Relaxed structures from a DFT study of the aqueous equilibrium [Co(H3SiO4)(H2O)5]⁺ + H3SiO4⁻ ⇌ [Co(H3SiO4)2(H2O)4] + H2O; ligand, in any protonation state: silicate

They can include metastable forms and fragments. Learned potentials proposed many of the starting structures.

A dissolved species (1 Co, 14 H, 12 O and 2 Si atoms, quartet), relaxed in B3LYP-D4 in a continuum of water:
29
pbc="F F F"
Co 0.214 -0.613 0.546
O -0.89 -1.555 -0.884
Si -2.193 -0.854 -1.452
O -3.327 -0.896 -0.212
O -2.869 -1.529 -2.803
O -1.953 0.712 -1.902
O -0.018 1.295 -0.183
Si 1.184 2.273 -0.54
O 0.755 3.732 -1.175
O 2.025 2.506 0.886
O 2.211 1.695 -1.695
O -1.556 -0.329 1.817
O 0.508 -2.527 1.556
O 2.038 -0.955 -0.679
O 1.554 0.116 2.099
H -4.151 -0.403 -0.341
H -3.218 -2.428 -2.725
H -1.231 1.097 -1.326
H 0.202 4.311 -0.632
H 2.872 2.976 0.851
H 2.371 0.738 -1.579
H -2.343 -0.536 1.259
H -1.586 -0.96 2.553
H -0.299 -3.066 1.584
H 0.801 -2.462 2.479
H 1.857 -1.631 -1.353
H 2.811 -1.281 -0.19
H 1.883 1.002 1.814
H 2.347 -0.427 2.231

A dissolved species (1 Co, 12 H, 11 O and 2 Si atoms, quartet), relaxed in B3LYP-D4 in a continuum of water:
26
pbc="F F F"
Co -0.298 1.184 0.703
O -0.942 1.458 -1.134
Si -1.237 0.376 -2.258
O -2.078 0.953 -3.558
O 0.072 -0.286 -2.998
O -2.122 -0.837 -1.514
O 1.572 0.549 0.502
Si 2.069 -0.934 0.284
O 1.977 -1.337 -1.324
O 1.081 -1.946 1.167
O 3.642 -1.243 0.676
O -0.927 3.091 1.306
O 0.152 1.088 2.904
O -1.348 -0.628 1.09
H -2.906 1.42 -3.374
H 0.769 -0.667 -2.415
H -2.298 -1.649 -2.011
H 2.283 -2.212 -1.606
H 1.232 -2.902 1.126
H 3.902 -1.152 1.605
H -1.659 3.478 0.799
H -1.146 3.216 2.243
H 1.028 0.67 2.948
H -0.438 0.478 3.375
H -0.632 -1.287 1.241
H -1.748 -0.88 0.223

A dissolved species (1 Co, 10 H, 10 O and 2 Si atoms, quartet), relaxed in B3LYP-D4 in a continuum of water:
23
pbc="F F F"
Co 0.287 0.611 1.204
O -1.167 -0.624 0.892
Si -1.11 -1.965 0.035
O -2.314 -3.043 0.357
O -1.265 -1.77 -1.588
O 0.375 -2.659 0.377
O 0.564 1.92 -0.177
Si 0.098 1.831 -1.697
O 0.857 2.979 -2.612
O 0.335 0.333 -2.382
O -1.521 1.982 -1.963
O 1.889 -0.682 1.403
O 0.026 1.621 2.986
H -2.416 -3.341 1.273
H -0.722 -1.041 -1.968
H 0.659 -3.425 -0.144
H 1.672 3.359 -2.252
H 1.245 0.003 -2.427
H -1.961 2.769 -1.612
H 2.219 -0.826 2.304
H 1.543 -1.556 1.085
H 0.567 2.419 3.105
H 0.138 1.104 3.801

A dissolved species (1 Co, 14 H, 12 O and 2 Si atoms, quartet), relaxed in B3LYP-D4 in a continuum of water:
29
pbc="F F F"
Co -0.661 0.87 -0.076
O 1.256 0.272 -0.288
Si 2.216 -0.253 0.874
O 1.986 -1.831 1.245
O 1.921 0.72 2.199
O 3.831 -0.175 0.527
O -1.37 -0.732 -1.418
Si -0.45 -2.157 -1.332
O -0.302 -2.623 0.176
O 0.942 -1.708 -2.091
O -1.185 -3.31 -2.251
O -2.681 1.567 0.065
O -0.441 2.161 -1.777
O -0.108 2.322 1.41
O -1.161 -0.532 1.48
H 1.136 -2.218 0.866
H 2.381 0.548 3.033
H 4.213 0.705 0.396
H -2.332 -0.819 -1.328
H 1.294 -0.911 -1.617
H -1.272 -3.144 -3.201
H -3.003 2.113 -0.671
H -2.913 2.053 0.872
H -1.116 2.849 -1.894
H -0.42 1.679 -2.62
H 0.624 1.885 1.909
H -0.801 2.51 2.062
H -0.865 -1.428 1.114
H -0.719 -0.411 2.335

A dissolved species (1 Co, 12 H, 11 O and 2 Si atoms, quartet), relaxed in B3LYP-D4 in a continuum of water:
26
pbc="F F F"
Co -0.623 -1.119 0.35
O -0.314 0.666 1.204
Si 1.097 1.385 1.386
O 1.073 2.747 2.317
O 2.118 0.275 2.092
O 1.73 1.924 -0.034
O -1.831 -0.497 -1.102
Si -1.564 0.947 -1.713
O -2.499 1.4 -2.989
O -1.821 2.161 -0.626
O 0.053 0.978 -2.188
O 1.088 -1.286 -0.944
O 0.649 -2.004 1.897
O -1.726 -2.876 0.648
H 0.858 2.641 3.255
H 3.059 0.48 2.193
H 1.264 1.611 -0.837
H -2.518 0.827 -3.769
H -1.433 1.882 0.234
H 0.313 1.591 -2.891
H 1.169 -2.137 -1.404
H 0.931 -0.613 -1.642
H 1.353 -1.334 2.061
H 1.111 -2.807 1.61
H -1.28 -3.664 0.998
H -2.257 -3.178 -0.107

A dissolved species (1 Co, 12 H, 11 O and 2 Si atoms, quartet), relaxed in B3LYP-D4 in a continuum of water:
26
pbc="F F F"
Co 0.621 0.525 0.963
O -0.382 1.24 -0.625
Si -0.001 0.938 -2.141
O 1.496 1.626 -2.416
O -1.124 1.585 -3.152
O 0.097 -0.67 -2.502
O -0.925 0.011 2.093
Si -2.177 -0.689 1.404
O -2.793 0.202 0.162
O -3.493 -0.955 2.36
O -1.611 -2.158 0.83
O 2.525 1.093 0.051
O 1.669 1.118 2.686
O 0.933 -1.45 0.142
H 1.971 1.395 -3.229
H -1.067 1.4 -4.101
H 0.503 -1.198 -1.786
H -2.052 0.707 -0.262
H -3.402 -1.59 3.085
H -2.191 -2.69 0.265
H 2.375 1.318 -0.897
H 3.178 0.375 0.049
H 2.64 1.107 2.676
H 1.4 0.686 3.513
H 0.118 -1.958 0.379
H 1.692 -1.968 0.451

A dissolved species (1 Co, 14 H, 12 O and 2 Si atoms, quartet), relaxed in B3LYP-D4 in a continuum of water:
29
pbc="F F F"
Co 0.285 0.703 0.938
O 1.056 -0.572 -0.494
Si 0.896 -0.41 -2.067
O -0.536 -0.989 -2.641
O 1.994 -1.223 -2.996
O 1.034 1.22 -2.399
O -0.951 -0.657 1.796
Si -1.423 -1.907 0.942
O -2.274 -1.317 -0.392
O -2.379 -3.013 1.706
O -0.171 -2.828 0.389
O 1.971 0.193 2.226
O 1.225 2.421 0.019
O -1.453 1.345 -0.283
O -0.173 2.136 2.522
H -1.225 -1.114 -1.954
H 2.921 -0.953 -2.927
H 0.993 1.529 -3.316
H -2.993 -1.859 -0.749
H -3.172 -2.692 2.159
H 0.503 -2.2 0.024
H 2.587 -0.409 1.778
H 2.515 0.944 2.513
H 2.135 2.584 0.31
H 1.283 2.186 -0.938
H -1.255 1.726 -1.152
H -1.988 0.541 -0.455
H -0.702 2.89 2.217
H -0.704 1.726 3.225

A dissolved species (1 Co, 12 H, 11 O and 2 Si atoms, quartet), relaxed in B3LYP-D4 in a continuum of water:
26
pbc="F F F"
Co 0.203 -0.339 1.239
O 1.565 0.442 0.07
Si 2.001 0.088 -1.41
O 3.416 0.782 -1.892
O 2.236 -1.536 -1.68
O 0.766 0.516 -2.435
O -1.584 -0.572 0.457
Si -2.413 0.508 -0.361
O -2.314 1.936 0.509
O -4.007 0.136 -0.586
O -1.911 0.763 -1.903
O 0.681 -2.417 0.469
O 0.716 -1.226 3.038
O -0.288 1.504 2.241
H 3.567 1.711 -1.663
H 3.13 -1.892 -1.562
H 0.884 0.348 -3.383
H -2.639 2.754 0.106
H -4.552 0.035 0.208
H -0.944 0.688 -2.078
H 1.227 -2.311 -0.341
H -0.154 -2.802 0.16
H 0.757 -2.196 3.053
H 0.244 -0.957 3.843
H -1.017 1.883 1.689
H 0.431 2.155 2.21

A dissolved species (1 Co, 10 H, 10 O and 2 Si atoms, quartet), relaxed in B3LYP-D4 in a continuum of water:
23
pbc="F F F"
Co 1.36 -0.464 -0.243
O 1.266 1.389 -0.774
Si 0.224 2.373 -0.064
O 0.61 3.964 -0.23
O -1.318 2.232 -0.678
O 0.045 2.053 1.544
O -0.101 -0.7 1.042
Si -1.598 -1.169 0.741
O -2.343 -1.96 1.979
O -2.64 0.063 0.447
O -1.506 -2.184 -0.582
O 0.916 -1.878 -1.674
O 3.157 -1.14 0.45
H 3.618 -0.592 1.108
H -1.423 2.276 -1.64
H 0.977 -1.605 -2.603
H -2.262 0.857 0.003
H -0.034 1.084 1.697
H -1.953 -2.795 2.276
H 1.536 4.219 -0.106
H -2.326 -2.521 -0.974
H 3.827 -1.383 -0.212
H -0.032 -2.119 -1.506

A dissolved species (1 Co, 14 H, 12 O and 2 Si atoms, quartet), relaxed in B3LYP-D4 in a continuum of water:
29
pbc="F F F"
Co 0.315 0.582 0.788
O 0.978 -0.66 -0.721
Si 0.962 -0.325 -2.274
O -0.536 0.012 -2.875
O 1.47 -1.537 -3.271
O 1.952 1.008 -2.479
O -0.671 -0.806 1.865
Si -1.433 -1.998 1.145
O -0.48 -2.769 0.041
O -2.763 -1.336 0.375
O -2.074 -3.159 2.131
O 2.101 0.376 2.002
O 1.36 2.264 -0.143
O -1.553 0.966 -0.462
O -0.428 2.156 2.106
H -1.098 0.448 -2.199
H 2.385 -1.839 -3.175
H 1.973 1.434 -3.349
H 0.157 -2.102 -0.345
H -3.253 -1.892 -0.249
H -1.455 -3.75 2.583
H 1.919 0.276 2.95
H 2.712 1.128 1.938
H 1.645 2.01 -1.053
H 0.807 3.054 -0.249
H -2.185 0.251 -0.206
H -1.997 1.804 -0.263
H 0.258 2.594 2.635
H -1.067 1.813 2.752

A dissolved species with 12 outer waters (1 Co, 38 H, 24 O and 2 Si atoms, quartet), relaxed in B3LYP-D4 in a continuum of water:
65
pbc="F F F"
Co -0.234 0.672 0.103
O 0.282 -0.668 -1.422
Si 0.131 -0.353 -2.984
O -1.451 -0.16 -3.453
O 0.659 -1.556 -3.959
O 0.936 1.066 -3.273
O -1.189 -0.756 1.252
Si -1.956 -1.983 0.549
O -3.173 -1.395 -0.405
O -2.645 -3.015 1.617
O -0.896 -2.839 -0.396
O 1.706 0.45 1
O 0.49 2.423 -0.989
O -2.117 1.055 -0.998
O -0.73 2.172 1.632
H -1.921 0.441 -2.839
H 1.524 -1.975 -3.715
H 0.857 1.473 -4.173
H -3.262 -1.77 -1.321
H -2.149 -3.228 2.45
H -0.363 -2.175 -0.915
H 2.199 -0.279 0.562
H 2.233 1.265 0.854
H 1.306 2.76 -0.555
H 0.747 2.103 -1.89
H -2.533 1.894 -0.74
H -2.727 0.319 -0.75
H -1.207 2.896 1.165
H -1.368 1.769 2.276
O -2.33 0.637 3.174
H -1.909 0.405 4.015
H -1.954 -0.005 2.504
O -1.265 -3.467 3.917
H -0.832 -4.333 3.928
H -0.535 -2.813 3.767
O -1.755 3.862 -0.27
H -0.929 3.574 -0.72
H -1.744 4.831 -0.282
O 2.984 -2.685 -3.094
H 3.786 -2.298 -3.475
H 2.972 -2.384 -2.15
O 0.694 2.121 -5.752
H 1.528 2.473 -6.102
H 0.08 2.872 -5.785
O 1.382 -3.512 1.202
H 1.234 -2.891 1.95
H 0.561 -3.433 0.671
O 0.548 -1.629 3.119
H 0.984 -0.877 3.582
H -0.052 -1.223 2.437
O 1.774 0.512 4.406
H 1.649 1.392 3.978
H 1.458 0.63 5.314
O 1.418 2.952 3.084
H 0.579 2.748 2.596
H 1.217 3.712 3.651
O 2.569 -1.702 -0.555
H 1.713 -1.344 -0.927
H 2.276 -2.417 0.058
O 2.639 3.031 0.641
H 3.539 3.376 0.551
H 2.353 3.213 1.568
O -3.191 -2.26 -2.959
H -2.58 -1.552 -3.273
H -4.013 -2.124 -3.453
